Crystal record: AgMgRhH6 (F-43m)

This crystal was derived from NaMgRhH6 (F-43m; itself a constructed crystal) by replacing Na by Ag.

Method
The geometry is from r2SCAN (our DFT code, 500 eV cutoff) under symmetry constraints. Single-point runs followed with the hybrid HSE06 (VASP). Values from PBEsol (our DFT code) follow a separate relaxation.

Computing times, on virtual CPUs of a shared AMD EPYC server
Method | k-points | One run
r2SCAN (our DFT code) | 7×7×7 | 18 s on 1 CPU
PBEsol (our DFT code) | 7×7×7 | 12 s on 1 CPU
r2SCAN+SOC (our DFT code) | 7×7×7 | 28 s on 1 CPU
mBEEF (VASP) | 7×7×7 | not given
TPSSh (VASP) | 4×4×4 | not given
HSE06 (VASP) | 4×4×4 | not given
RPA@r2SCAN (VASP) | n/a | not given
HSE06+BSE (VASP) | 7×7×7 | not given
One run is the wall time to compute the 9-atom cell from scratch, at fixed geometry with those k-points, plus any analysis of its bands, orbitals and charges, which differs between methods. The time of a method with +BSE in its name includes its semilocal bands and screening, but not the run whose gap it borrows. The RPA's time for a cell covers about twenty starts of its program, on the primitive cell and several k-meshes, which count as one run.

A machine-learned potential finds that this structure, once disturbed, distorts and gains at least 8 meV per atom.

Structure
data_AgMgRhH6
_symmetry_space_group_name_H-M 'F-43m'
_symmetry_Int_Tables_number 216
_cell_length_a 6.754
_cell_length_b 6.754
_cell_length_c 6.754
_cell_angle_alpha 90
_cell_angle_beta 90
_cell_angle_gamma 90
loop_
_atom_site_label
_atom_site_fract_x
_atom_site_fract_y
_atom_site_fract_z
H1 0.0066 0.25 0.25
Ag1 0 0 0
Mg1 0 0 0.5
Rh1 0.25 0.25 0.25

Stability
At 0 K, r2SCAN finds it unstable, with imaginary vibration at the zone centre (down to 357i cm⁻¹). The RPA's numerical error is about 5 meV per atom in a crystal with a clear gap and 15 in one without, or at times three times that, so it doesn't resolve smaller differences. In RPA@r2SCAN (VASP), at the r2SCAN geometry, this crystal's formation energy from the elements is −0.077 eV/atom.

Properties
Property | r2SCAN | HSE06 | PBEsol
Band gap (eV) | 2.35 | 3.06 | 1.80
Formation energy (eV/atom) | −0.154 | n/a | −0.179
Volume per atom (Å³) | 8.56 | n/a | 8.28
Mean static permittivity | 18.9 | n/a | 17.0
Bulk modulus (GPa) | n/a | n/a | 79
Harmonic-mean electron mass (m_e) | 0.580 | n/a | 0.587

In r2SCAN the gap is indirect; the valence edge is mainly H s and Ag d. Excitons were added by the Bethe-Salpeter equation (HSE06+BSE, in VASP), on r2SCAN bands moved rigidly to the gap of HSE06. In tests, such excitons' binding energies lay 10 to 90% above those of published calculations. The ions are held still. In a polar crystal their screening weakens the real binding, at times severalfold if it is well under 1 eV. The equation's k-mesh and limited bands can put its refractive index 5% off, or 10% near the absorption edge. HSE06's gap is often 1 to 3 eV too narrow in a wide-gap crystal, and about 1 eV in a thin film, which puts the excitons too low by as much, and an index up to 15% too high. In HSE06+BSE, the lowest direct exciton's binding energy is 0.49 eV and the mean refractive index at 589 nm is 2.56. The binding energy counts from the smallest direct gap, and that exciton is dark or weak.